Relaxed structures from a DFT study of interstitial C at the coincidence interface of tetragonal MoSi2(110) with Si-terminated 3C-SiC(111)

They can include metastable forms and reference structures, such as a clean host or a free molecule. Learned potentials proposed many of the starting structures, and made any amorphous part.

A slab (C37Mo24Si84, net moment 2.4 μB), relaxed in r2SCAN with the first 30 atoms held:
145
Lattice="9.0347 0 0 4.4959 7.8367 0 0 0 34.61" pbc="T T F"
Si 11.976 5.209 14.015
Si 10.463 7.821 14.015
Si 9.02 0.008 14.079
Si 4.449 2.593 14.068
Si 10.499 2.619 14.06
Si 7.482 7.828 14.06
Si 7.46 2.6 14.18
Si 5.953 5.201 14.18
Si 8.967 5.21 14.155
C 2.943 1.721 14.632
C 11.991 6.961 14.568
C 5.921 1.676 14.744
C 4.386 4.327 14.744
C 7.457 4.336 14.736
C 10.523 4.35 14.737
C 8.995 6.988 14.737
C 9.022 1.736 14.808
C 5.981 6.987 14.808
Si 11.908 6.913 16.448
Si 2.877 1.683 16.521
Si 9.576 2.962 16.745
Si 7.32 6.857 16.745
Mo 5.128 0.347 16.794
Mo 0.604 0.366 16.828
Mo 2.838 4.3 16.794
Si 7.329 1.659 16.888
Si 5.136 2.991 16.867
Si 5.072 5.556 16.888
Si 9.637 5.598 16.912
Mo 7.377 4.289 16.978
C 1.45 0.872 5.283
Si 0.144 0.104 6.447
Si 2.774 0.104 6.432
Si 1.453 2.4 6.448
Si 2.975 5.176 6.404
Si 8.948 5.174 6.396
Si 4.433 2.604 6.543
Si 7.519 2.604 6.554
Si 5.969 5.236 6.557
Si 10.473 7.826 6.734
C 8.905 6.977 6.907
C 12.042 6.978 6.916
C 10.479 4.273 6.953
C 5.975 1.735 7.097
C 4.46 4.348 7.128
C 7.474 4.346 7.142
C 2.997 1.749 7.239
C 5.962 6.919 7.247
C 8.955 1.749 7.258
Si 10.475 4.308 8.934
Si 4.453 4.344 9.03
Si 7.477 4.342 9.037
Si 8.938 6.959 8.977
Si 12.004 6.963 8.981
Si 2.961 1.735 9.065
Si 5.974 1.734 9.058
Si 8.984 1.739 9.087
Si 5.961 6.954 9.076
C 10.47 6.076 9.531
C 4.467 0.848 9.647
C 2.943 3.48 9.645
C 7.477 0.849 9.662
C 1.461 0.861 9.695
C 5.967 3.476 9.669
C 8.98 3.485 9.678
C 4.445 6.085 9.656
C 7.473 6.077 9.673
Si 4.465 0.85 11.542
Si 2.943 3.477 11.534
Si 10.465 6.076 11.501
Si 1.461 0.863 11.566
Si 7.481 0.852 11.564
Si 5.969 3.473 11.588
Si 8.968 3.48 11.582
Si 4.446 6.09 11.559
Si 7.468 6.071 11.584
C 11.97 5.214 12.127
C 10.464 7.812 12.127
C 4.454 2.598 12.165
C 7.47 2.582 12.228
C 10.475 2.607 12.179
C 5.942 5.219 12.224
C 8.982 5.219 12.214
C 7.46 7.813 12.178
C 13.495 7.832 12.184
Si 1.71 1.007 18.997
Si 10.773 3.626 19.027
Si 8.492 7.566 19.027
Si 13.022 7.559 19.003
Si 6.228 0.986 19.063
Mo 3.976 2.32 19.075
Mo 8.5 2.322 19.103
Si 6.242 3.632 19.119
Si 3.939 4.936 19.063
Si 8.491 4.935 19.116
Mo 6.23 6.243 19.103
Mo 10.752 6.244 19.102
Mo 0.6 0.365 21.341
Mo 5.114 0.366 21.341
Si 2.861 1.675 21.312
Si 7.385 1.675 21.323
Si 5.088 2.964 21.323
Si 9.62 2.969 21.325
Mo 2.848 4.28 21.341
Si 5.112 5.598 21.323
Si 9.64 5.601 21.319
Si 7.347 6.892 21.325
Si 11.87 6.892 21.328
Mo 7.365 4.283 21.361
Si 1.72 1.014 23.585
Si 6.238 1.014 23.588
Mo 3.981 2.323 23.598
Mo 8.5 2.324 23.599
Si 6.242 3.633 23.596
Si 10.762 3.634 23.59
Si 3.968 4.932 23.588
Si 8.489 4.934 23.595
Mo 6.231 6.243 23.599
Mo 10.75 6.244 23.599
Si 8.492 7.553 23.59
Si 13.013 7.554 23.589
Mo 0.6 0.366 25.842
Mo 5.118 0.365 25.841
Mo 2.848 4.284 25.841
Mo 7.365 4.284 25.842
Si 2.871 1.681 25.873
Si 7.389 1.681 25.874
Si 5.093 2.968 25.874
Si 9.612 2.968 25.874
Si 5.119 5.6 25.874
Si 9.638 5.6 25.875
Si 7.342 6.887 25.874
Si 11.86 6.887 25.874
Mo 3.983 2.325 28.034
Mo 8.5 2.325 28.034
Mo 6.231 6.243 28.034
Mo 10.748 6.244 28.034
Si 1.7 1.003 28.108
Si 6.218 1.003 28.108
Si 6.265 3.647 28.108
Si 10.783 3.647 28.108
Si 3.948 4.921 28.108
Si 8.466 4.921 28.109
Si 8.514 7.566 28.108
Si 13.031 7.566 28.108

A slab (C37Mo24Si84, net moment 3.9 μB), relaxed in r2SCAN with the first 30 atoms held:
145
Lattice="9.0347 0 0 4.4959 7.8367 0 0 0 34.61" pbc="T T F"
Si 11.976 5.209 14.015
Si 10.463 7.821 14.015
Si 9.02 0.008 14.079
Si 4.449 2.593 14.068
Si 10.499 2.619 14.06
Si 7.482 7.828 14.06
Si 7.46 2.6 14.18
Si 5.953 5.201 14.18
Si 8.967 5.21 14.155
C 2.943 1.721 14.632
C 11.991 6.961 14.568
C 5.921 1.676 14.744
C 4.386 4.327 14.744
C 7.457 4.336 14.736
C 10.523 4.35 14.737
C 8.995 6.988 14.737
C 9.022 1.736 14.808
C 5.981 6.987 14.808
Si 11.908 6.913 16.448
Si 2.877 1.683 16.521
Si 9.576 2.962 16.745
Si 7.32 6.857 16.745
Mo 5.128 0.347 16.794
Mo 0.604 0.366 16.828
Mo 2.838 4.3 16.794
Si 7.329 1.659 16.888
Si 5.136 2.991 16.867
Si 5.072 5.556 16.888
Si 9.637 5.598 16.912
Mo 7.377 4.289 16.978
C 4.463 4.345 5.688
Si 8.991 0.013 6.435
Si 7.495 2.592 6.44
Si 10.467 2.59 6.427
Si 8.973 5.228 6.436
Si 7.474 7.817 6.428
Si 10.46 7.82 6.442
Si 4.466 2.668 6.586
Si 3.009 5.181 6.592
Si 5.91 5.184 6.59
C 2.96 1.744 7.045
C 5.971 1.747 7.066
C 8.983 1.733 7.111
C 7.457 4.335 7.067
C 10.493 4.333 7.056
C 5.947 6.948 7.063
C 11.994 6.948 7.061
C 8.965 6.954 7.1
C 4.461 4.342 7.395
Si 2.958 1.734 8.993
Si 5.973 1.737 9.018
Si 8.983 1.734 9.006
Si 7.464 4.339 9.019
Si 10.479 4.336 9.008
Si 5.956 6.951 9.012
Si 8.962 6.952 9.005
Si 11.984 6.953 9.011
Si 4.462 4.342 9.198
C 1.46 0.86 9.612
C 4.461 0.862 9.613
C 7.48 0.86 9.622
C 8.971 3.473 9.636
C 7.459 6.077 9.642
C 10.472 6.078 9.614
C 2.933 3.455 9.666
C 5.987 3.462 9.702
C 4.455 6.106 9.681
Si 1.461 0.861 11.532
Si 4.463 0.859 11.526
Si 7.481 0.86 11.547
Si 10.467 6.078 11.529
Si 2.938 3.462 11.557
Si 5.981 3.467 11.611
Si 8.961 3.475 11.572
Si 4.455 6.101 11.578
Si 7.457 6.069 11.573
C 11.977 5.21 12.127
C 10.464 7.822 12.117
C 9.001 0.007 12.17
C 4.457 2.596 12.166
C 7.476 2.578 12.229
C 10.467 2.599 12.165
C 5.944 5.218 12.229
C 8.975 5.215 12.202
C 7.457 7.816 12.154
Si 1.71 1.006 18.998
Si 10.774 3.625 19.027
Si 8.492 7.565 19.027
Si 13.023 7.558 19.004
Si 6.229 0.985 19.064
Mo 3.977 2.319 19.075
Mo 8.501 2.322 19.102
Si 6.243 3.632 19.119
Si 3.941 4.936 19.064
Si 8.492 4.934 19.116
Mo 6.231 6.242 19.103
Mo 10.753 6.244 19.101
Mo 0.603 0.364 21.341
Mo 5.117 0.365 21.341
Si 2.864 1.674 21.312
Si 7.387 1.674 21.323
Si 5.09 2.964 21.323
Si 9.622 2.969 21.325
Mo 2.85 4.279 21.341
Si 5.115 5.597 21.323
Si 9.643 5.6 21.319
Si 7.35 6.891 21.325
Si 11.872 6.891 21.328
Mo 7.367 4.282 21.361
Si 1.723 1.013 23.585
Si 6.241 1.013 23.588
Mo 3.984 2.322 23.598
Mo 8.504 2.324 23.599
Si 6.245 3.632 23.596
Si 10.765 3.633 23.59
Si 3.971 4.931 23.588
Si 8.492 4.933 23.595
Mo 6.234 6.242 23.599
Mo 10.753 6.243 23.598
Si 8.496 7.552 23.59
Si 13.016 7.554 23.589
Mo 0.604 0.365 25.842
Mo 5.122 0.364 25.841
Mo 2.852 4.283 25.841
Mo 7.369 4.283 25.842
Si 2.874 1.68 25.873
Si 7.393 1.68 25.874
Si 5.097 2.967 25.874
Si 9.616 2.967 25.874
Si 5.123 5.599 25.874
Si 9.642 5.599 25.875
Si 7.346 6.886 25.874
Si 11.864 6.886 25.874
Mo 3.987 2.324 28.034
Mo 8.505 2.324 28.034
Mo 6.235 6.242 28.034
Mo 10.753 6.242 28.034
Si 1.704 1.002 28.108
Si 6.222 1.002 28.108
Si 6.27 3.646 28.108
Si 10.787 3.646 28.108
Si 3.952 4.92 28.108
Si 8.47 4.92 28.109
Si 8.518 7.564 28.108
Si 13.035 7.564 28.108

A slab (C37Mo24Si84, net moment 8.6 μB), relaxed in r2SCAN with the first 30 atoms held:
145
Lattice="9.0347 0 0 4.4959 7.8367 0 0 0 34.61" pbc="T T F"
Si 11.976 5.209 14.015
Si 10.463 7.821 14.015
Si 9.02 0.008 14.079
Si 4.449 2.593 14.068
Si 10.499 2.619 14.06
Si 7.482 7.828 14.06
Si 7.46 2.6 14.18
Si 5.953 5.201 14.18
Si 8.967 5.21 14.155
C 2.943 1.721 14.632
C 11.991 6.961 14.568
C 5.921 1.676 14.744
C 4.386 4.327 14.744
C 7.457 4.336 14.736
C 10.523 4.35 14.737
C 8.995 6.988 14.737
C 9.022 1.736 14.808
C 5.981 6.987 14.808
Si 11.908 6.913 16.448
Si 2.877 1.683 16.521
Si 9.576 2.962 16.745
Si 7.32 6.857 16.745
Mo 5.128 0.347 16.794
Mo 0.604 0.366 16.828
Mo 2.838 4.3 16.794
Si 7.329 1.659 16.888
Si 5.136 2.991 16.867
Si 5.072 5.556 16.888
Si 9.637 5.598 16.912
Mo 7.377 4.289 16.978
Si 4.469 2.605 6.505
Si 7.475 2.604 6.509
Si 10.484 2.603 6.497
Si 5.964 5.213 6.509
Si 8.971 5.212 6.506
Si 11.987 5.212 6.515
Si 7.46 7.823 6.497
Si 10.472 7.828 6.515
Si 13.486 7.827 6.511
C 2.959 1.73 7.111
C 5.972 1.733 7.137
C 8.983 1.733 7.132
C 4.46 4.343 7.138
C 7.469 4.342 7.14
C 10.478 4.34 7.128
C 5.958 6.954 7.132
C 8.965 6.954 7.128
C 11.98 6.955 7.132
Si 2.959 1.73 9.01
Si 5.972 1.734 9.037
Si 8.982 1.734 9.032
Si 4.462 4.343 9.038
Si 7.467 4.341 9.039
Si 10.474 4.339 9.028
Si 5.959 6.953 9.032
Si 8.961 6.951 9.028
Si 11.979 6.955 9.033
C 4.46 0.86 9.647
C 2.951 3.466 9.647
C 10.469 6.08 9.649
C 1.459 0.862 9.651
C 7.481 0.861 9.663
C 5.968 3.473 9.685
C 8.97 3.472 9.678
C 4.455 6.086 9.663
C 7.46 6.077 9.678
Si 1.461 0.863 11.542
Si 4.463 0.858 11.535
Si 2.951 3.469 11.535
Si 10.466 6.078 11.539
Si 7.483 0.861 11.558
Si 5.969 3.474 11.59
Si 8.961 3.474 11.582
Si 4.456 6.087 11.558
Si 7.458 6.069 11.582
C 11.978 5.209 12.139
C 10.464 7.822 12.139
C 4.457 2.598 12.178
C 7.468 2.582 12.242
C 10.475 2.604 12.176
C 5.941 5.218 12.242
C 8.975 5.215 12.226
C 7.457 7.815 12.176
C 13.499 7.835 12.183
Si 1.71 1.007 18.999
Si 10.773 3.626 19.029
Si 8.492 7.565 19.029
Si 13.022 7.559 19.004
Si 6.227 0.985 19.063
Mo 3.975 2.319 19.074
Mo 8.5 2.322 19.102
Si 6.24 3.631 19.121
Si 3.939 4.936 19.063
Si 8.49 4.934 19.118
Mo 6.229 6.242 19.103
Mo 10.752 6.244 19.1
Mo 0.599 0.364 21.337
Mo 5.112 0.364 21.338
Si 2.859 1.672 21.314
Si 7.381 1.673 21.322
Si 5.086 2.962 21.326
Si 9.618 2.968 21.325
Mo 2.846 4.279 21.34
Si 5.111 5.597 21.325
Si 9.639 5.599 21.319
Si 7.346 6.892 21.327
Si 11.869 6.891 21.327
Mo 7.362 4.281 21.36
Si 1.715 1.011 23.59
Si 6.23 1.01 23.59
Mo 3.974 2.317 23.598
Mo 8.495 2.323 23.593
Si 6.235 3.632 23.6
Si 10.761 3.63 23.587
Si 3.969 4.93 23.592
Si 8.483 4.934 23.593
Mo 6.23 6.244 23.598
Mo 10.748 6.241 23.593
Si 8.49 7.551 23.596
Si 13.013 7.554 23.591
Mo 0.59 0.372 25.846
Mo 5.12 0.354 25.846
Mo 2.853 4.278 25.834
Mo 7.352 4.285 25.835
Si 2.857 1.673 25.888
Si 7.368 1.677 25.857
Si 5.09 2.959 25.883
Si 9.605 2.975 25.859
Si 5.114 5.603 25.883
Si 9.636 5.588 25.861
Si 7.346 6.889 25.888
Si 11.873 6.886 25.855
Mo 8.422 2.356 28.005
Mo 10.818 6.207 28.005
Si 6.261 0.974 28.128
Mo 3.918 2.268 28.056
Si 6.197 3.691 28.094
Si 10.75 3.671 28.106
Si 4.007 4.871 28.095
Si 8.49 4.892 28.108
Mo 6.286 6.294 28.056
Si 12.979 7.589 28.125
Si 1.487 1.159 28.183
Si 8.718 7.404 28.183
C 2.853 0.361 28.994

A slab (C37Mo24Si84, net moment 2.4 μB), relaxed in r2SCAN with the first 30 atoms held:
145
Lattice="9.0347 0 0 4.4959 7.8367 0 0 0 34.61" pbc="T T F"
Si 11.976 5.209 14.015
Si 10.463 7.821 14.015
Si 9.02 0.008 14.079
Si 4.449 2.593 14.068
Si 10.499 2.619 14.06
Si 7.482 7.828 14.06
Si 7.46 2.6 14.18
Si 5.953 5.201 14.18
Si 8.967 5.21 14.155
C 2.943 1.721 14.632
C 11.991 6.961 14.568
C 5.921 1.676 14.744
C 4.386 4.327 14.744
C 7.457 4.336 14.736
C 10.523 4.35 14.737
C 8.995 6.988 14.737
C 9.022 1.736 14.808
C 5.981 6.987 14.808
Si 11.908 6.913 16.448
Si 2.877 1.683 16.521
Si 9.576 2.962 16.745
Si 7.32 6.857 16.745
Mo 5.128 0.347 16.794
Mo 0.604 0.366 16.828
Mo 2.838 4.3 16.794
Si 7.329 1.659 16.888
Si 5.136 2.991 16.867
Si 5.072 5.556 16.888
Si 9.637 5.598 16.912
Mo 7.377 4.289 16.978
C 4.464 0.867 5.284
Si 9.01 0.026 6.403
Si 3.141 0.093 6.448
Si 5.778 0.102 6.447
Si 4.463 2.384 6.441
Si 6.01 5.216 6.401
Si 10.506 2.574 6.545
Si 8.948 5.257 6.522
Si 7.449 2.595 6.574
Si 11.982 5.214 6.735
C 4.47 4.282 6.916
C 11.927 6.998 6.916
C 6.018 6.991 6.96
C 8.979 1.728 7.122
C 7.466 4.346 7.135
C 10.468 4.344 7.091
C 2.925 1.754 7.243
C 5.999 1.752 7.259
C 8.964 6.924 7.258
Si 5.986 6.968 8.939
Si 8.985 1.724 9.025
Si 4.465 4.319 8.985
Si 7.462 4.348 9.031
Si 10.471 4.34 9.046
Si 11.958 6.97 8.981
Si 2.953 1.729 9.067
Si 5.969 1.733 9.086
Si 8.956 6.948 9.082
C 4.458 6.088 9.546
C 2.956 3.478 9.648
C 1.45 0.847 9.651
C 4.458 0.86 9.695
C 7.486 0.851 9.657
C 5.961 3.483 9.68
C 8.965 3.468 9.663
C 7.443 6.077 9.678
C 10.481 6.08 9.651
Si 1.457 0.852 11.541
Si 2.957 3.476 11.541
Si 4.458 6.088 11.52
Si 10.474 6.08 11.545
Si 7.486 0.85 11.559
Si 4.462 0.858 11.56
Si 5.962 3.481 11.592
Si 8.962 3.473 11.579
Si 7.448 6.071 11.581
C 11.987 5.214 12.128
C 10.467 7.821 12.143
C 4.457 2.602 12.181
C 7.466 2.581 12.225
C 10.477 2.602 12.164
C 5.935 5.221 12.23
C 8.974 5.216 12.214
C 7.453 7.813 12.18
C 13.497 7.825 12.171
Si 1.71 1.007 18.998
Si 10.774 3.626 19.027
Si 8.492 7.566 19.027
Si 13.022 7.559 19.003
Si 6.228 0.986 19.063
Mo 3.976 2.319 19.075
Mo 8.501 2.322 19.104
Si 6.242 3.632 19.12
Si 3.94 4.936 19.063
Si 8.491 4.935 19.116
Mo 6.23 6.243 19.104
Mo 10.752 6.244 19.102
Mo 0.601 0.365 21.341
Mo 5.115 0.366 21.341
Si 2.861 1.674 21.312
Si 7.385 1.675 21.323
Si 5.088 2.964 21.323
Si 9.62 2.969 21.325
Mo 2.848 4.28 21.341
Si 5.113 5.598 21.323
Si 9.64 5.601 21.319
Si 7.348 6.892 21.325
Si 11.87 6.892 21.328
Mo 7.365 4.283 21.361
Si 1.72 1.013 23.585
Si 6.238 1.014 23.588
Mo 3.981 2.323 23.599
Mo 8.5 2.324 23.599
Si 6.242 3.633 23.596
Si 10.762 3.634 23.59
Si 3.968 4.932 23.588
Si 8.489 4.934 23.595
Mo 6.231 6.243 23.599
Mo 10.75 6.244 23.599
Si 8.492 7.553 23.59
Si 13.013 7.554 23.59
Mo 0.6 0.365 25.842
Mo 5.118 0.365 25.842
Mo 2.848 4.284 25.842
Mo 7.365 4.284 25.842
Si 2.871 1.68 25.873
Si 7.389 1.681 25.874
Si 5.093 2.967 25.874
Si 9.611 2.968 25.874
Si 5.119 5.599 25.874
Si 9.638 5.6 25.875
Si 7.342 6.887 25.874
Si 11.86 6.887 25.874
Mo 3.983 2.324 28.034
Mo 8.5 2.324 28.034
Mo 6.231 6.243 28.034
Mo 10.748 6.243 28.034
Si 1.7 1.002 28.108
Si 6.218 1.002 28.108
Si 6.265 3.646 28.108
Si 10.783 3.647 28.108
Si 3.948 4.921 28.108
Si 8.466 4.921 28.109
Si 8.514 7.565 28.108
Si 13.031 7.565 28.108

A slab (C37Mo24Si84, net moment 3.7 μB), relaxed in r2SCAN with the first 30 atoms held:
145
Lattice="9.0347 0 0 4.4959 7.8367 0 0 0 34.61" pbc="T T F"
Si 11.976 5.209 14.015
Si 10.463 7.821 14.015
Si 9.02 0.008 14.079
Si 4.449 2.593 14.068
Si 10.499 2.619 14.06
Si 7.482 7.828 14.06
Si 7.46 2.6 14.18
Si 5.953 5.201 14.18
Si 8.967 5.21 14.155
C 2.943 1.721 14.632
C 11.991 6.961 14.568
C 5.921 1.676 14.744
C 4.386 4.327 14.744
C 7.457 4.336 14.736
C 10.523 4.35 14.737
C 8.995 6.988 14.737
C 9.022 1.736 14.808
C 5.981 6.987 14.808
Si 11.908 6.913 16.448
Si 2.877 1.683 16.521
Si 9.576 2.962 16.745
Si 7.32 6.857 16.745
Mo 5.128 0.347 16.794
Mo 0.604 0.366 16.828
Mo 2.838 4.3 16.794
Si 7.329 1.659 16.888
Si 5.136 2.991 16.867
Si 5.072 5.556 16.888
Si 9.637 5.598 16.912
Mo 7.377 4.289 16.978
Si 6.291 7.147 5.167
Si 11.977 5.213 6.45
Si 0.012 0.01 6.547
Si 5.905 0.011 6.471
Si 4.442 2.534 6.473
Si 1.472 2.557 6.471
Si 7.467 2.6 6.486
Si 6.008 5.255 6.549
Si 8.938 5.253 6.477
C 7.431 7.81 6.826
C 2.947 1.52 7.097
C 5.97 1.736 7.133
C 8.983 1.744 7.118
C 4.46 4.341 7.076
C 7.475 4.337 7.128
C 10.476 4.341 7.093
C 11.979 6.962 7.074
C 8.778 7.05 7.1
C 6.13 7.057 7.267
Si 2.957 1.708 9.014
Si 5.97 1.734 9.033
Si 8.982 1.737 9.033
Si 4.463 4.337 9.008
Si 7.468 4.34 9.041
Si 10.472 4.338 8.999
Si 8.944 6.961 9.026
Si 11.975 6.96 9.002
Si 5.967 6.959 9.126
C 7.481 0.859 9.646
C 2.951 3.46 9.606
C 4.445 6.081 9.639
C 10.463 6.084 9.607
C 1.454 0.87 9.675
C 4.462 0.86 9.652
C 5.964 3.475 9.67
C 8.973 3.474 9.664
C 7.467 6.07 9.698
Si 4.464 0.858 11.541
Si 2.952 3.467 11.521
Si 10.464 6.08 11.524
Si 1.459 0.868 11.562
Si 7.482 0.859 11.553
Si 5.967 3.474 11.587
Si 8.962 3.474 11.579
Si 4.45 6.084 11.557
Si 7.463 6.066 11.6
C 11.974 5.207 12.12
C 10.465 7.82 12.129
C 4.455 2.599 12.168
C 7.468 2.583 12.228
C 10.477 2.61 12.169
C 5.939 5.217 12.233
C 8.98 5.213 12.219
C 7.457 7.815 12.174
C 13.495 7.832 12.174
Si 1.71 1.008 18.997
Si 10.774 3.627 19.028
Si 8.492 7.567 19.027
Si 13.022 7.56 19.004
Si 6.228 0.987 19.063
Mo 3.976 2.321 19.075
Mo 8.501 2.324 19.103
Si 6.242 3.633 19.119
Si 3.94 4.938 19.063
Si 8.491 4.936 19.116
Mo 6.23 6.244 19.103
Mo 10.752 6.246 19.102
Mo 0.602 0.368 21.341
Mo 5.115 0.369 21.341
Si 2.862 1.677 21.312
Si 7.385 1.678 21.323
Si 5.089 2.967 21.323
Si 9.62 2.972 21.325
Mo 2.849 4.283 21.341
Si 5.113 5.601 21.323
Si 9.641 5.604 21.319
Si 7.348 6.895 21.325
Si 11.871 6.895 21.328
Mo 7.366 4.286 21.361
Si 1.721 1.017 23.585
Si 6.239 1.018 23.588
Mo 3.982 2.327 23.599
Mo 8.502 2.328 23.599
Si 6.243 3.636 23.596
Si 10.763 3.638 23.59
Si 3.969 4.936 23.588
Si 8.49 4.938 23.595
Mo 6.232 6.247 23.599
Mo 10.751 6.248 23.598
Si 8.493 7.557 23.59
Si 13.014 7.558 23.589
Mo 0.602 0.37 25.842
Mo 5.119 0.37 25.841
Mo 2.849 4.289 25.842
Mo 7.367 4.288 25.842
Si 2.872 1.685 25.874
Si 7.39 1.686 25.874
Si 5.094 2.972 25.874
Si 9.613 2.973 25.874
Si 5.12 5.604 25.874
Si 9.639 5.605 25.875
Si 7.343 6.892 25.874
Si 11.861 6.892 25.873
Mo 3.984 2.33 28.034
Mo 8.502 2.33 28.034
Mo 6.232 6.249 28.034
Mo 10.75 6.249 28.034
Si 1.702 1.008 28.108
Si 6.219 1.008 28.108
Si 6.266 3.652 28.108
Si 10.784 3.652 28.108
Si 3.949 4.926 28.108
Si 8.467 4.926 28.109
Si 8.515 7.571 28.108
Si 13.032 7.57 28.108

A slab (C36Mo24Si84, net moment 6.7 μB), relaxed in r2SCAN with the first 30 atoms held:
144
Lattice="9.0347 0 0 4.4959 7.8367 0 0 0 34.61" pbc="T T F"
Si 11.976 5.209 14.015
Si 10.463 7.821 14.015
Si 9.02 0.008 14.079
Si 4.449 2.593 14.068
Si 10.499 2.619 14.06
Si 7.482 7.828 14.06
Si 7.46 2.6 14.18
Si 5.953 5.201 14.18
Si 8.967 5.21 14.155
C 2.943 1.721 14.632
C 11.991 6.961 14.568
C 5.921 1.676 14.744
C 4.386 4.327 14.744
C 7.457 4.336 14.736
C 10.523 4.35 14.737
C 8.995 6.988 14.737
C 9.022 1.736 14.808
C 5.981 6.987 14.808
Si 11.908 6.913 16.448
Si 2.877 1.683 16.521
Si 9.576 2.962 16.745
Si 7.32 6.857 16.745
Mo 5.128 0.347 16.794
Mo 0.604 0.366 16.828
Mo 2.838 4.3 16.794
Si 7.329 1.659 16.888
Si 5.136 2.991 16.867
Si 5.072 5.556 16.888
Si 9.637 5.598 16.912
Mo 7.377 4.289 16.978
Si 4.471 2.606 6.503
Si 7.475 2.604 6.51
Si 10.483 2.603 6.496
Si 5.964 5.213 6.51
Si 8.97 5.212 6.505
Si 11.987 5.212 6.517
Si 7.46 7.823 6.497
Si 10.472 7.829 6.517
Si 13.486 7.827 6.509
C 2.96 1.731 7.109
C 5.972 1.733 7.139
C 8.983 1.733 7.131
C 4.46 4.343 7.139
C 7.468 4.342 7.14
C 10.478 4.34 7.128
C 5.958 6.954 7.131
C 8.964 6.953 7.128
C 11.98 6.955 7.131
Si 2.959 1.73 9.008
Si 5.972 1.734 9.038
Si 8.982 1.734 9.031
Si 4.461 4.343 9.038
Si 7.467 4.341 9.04
Si 10.474 4.338 9.028
Si 5.959 6.953 9.031
Si 8.961 6.951 9.028
Si 11.979 6.955 9.033
C 4.46 0.86 9.647
C 2.951 3.466 9.647
C 10.469 6.08 9.649
C 1.459 0.862 9.65
C 7.482 0.861 9.663
C 5.968 3.473 9.686
C 8.969 3.472 9.678
C 4.455 6.086 9.664
C 7.46 6.077 9.678
Si 1.461 0.863 11.541
Si 4.463 0.858 11.535
Si 2.951 3.469 11.535
Si 10.466 6.078 11.539
Si 7.483 0.86 11.558
Si 5.969 3.474 11.591
Si 8.961 3.473 11.582
Si 4.456 6.088 11.558
Si 7.458 6.069 11.582
C 11.978 5.209 12.14
C 10.464 7.823 12.14
C 4.457 2.598 12.178
C 7.468 2.582 12.243
C 10.475 2.604 12.176
C 5.941 5.218 12.243
C 8.975 5.215 12.226
C 7.457 7.815 12.176
C 13.499 7.835 12.183
Si 1.71 1.007 18.997
Si 10.774 3.626 19.027
Si 8.493 7.565 19.027
Si 13.023 7.559 19.003
Si 6.228 0.985 19.062
Mo 3.976 2.319 19.076
Mo 8.501 2.322 19.105
Si 6.242 3.631 19.12
Si 3.94 4.936 19.063
Si 8.492 4.934 19.116
Mo 6.231 6.242 19.105
Mo 10.752 6.244 19.103
Mo 0.601 0.364 21.341
Mo 5.115 0.365 21.341
Si 2.862 1.673 21.312
Si 7.385 1.674 21.323
Si 5.089 2.963 21.323
Si 9.62 2.969 21.325
Mo 2.848 4.279 21.341
Si 5.113 5.597 21.323
Si 9.641 5.6 21.319
Si 7.348 6.891 21.325
Si 11.871 6.891 21.328
Mo 7.365 4.282 21.362
Si 1.72 1.012 23.585
Si 6.238 1.013 23.588
Mo 3.981 2.322 23.599
Mo 8.501 2.323 23.599
Si 6.242 3.631 23.596
Si 10.763 3.633 23.59
Si 3.969 4.931 23.588
Si 8.49 4.933 23.596
Mo 6.231 6.242 23.599
Mo 10.751 6.242 23.599
Si 8.493 7.552 23.59
Si 13.013 7.553 23.59
Mo 0.601 0.364 25.842
Mo 5.118 0.364 25.842
Mo 2.849 4.282 25.842
Mo 7.366 4.282 25.843
Si 2.871 1.679 25.874
Si 7.39 1.679 25.874
Si 5.093 2.966 25.875
Si 9.612 2.966 25.874
Si 5.12 5.598 25.874
Si 9.639 5.598 25.876
Si 7.343 6.885 25.874
Si 11.861 6.885 25.874
Mo 3.983 2.323 28.034
Mo 8.501 2.323 28.035
Mo 6.231 6.241 28.035
Mo 10.749 6.242 28.035
Si 1.701 1.001 28.108
Si 6.218 1.001 28.108
Si 6.266 3.645 28.108
Si 10.784 3.645 28.108
Si 3.949 4.919 28.108
Si 8.466 4.919 28.109
Si 8.514 7.564 28.108
Si 13.032 7.563 28.108
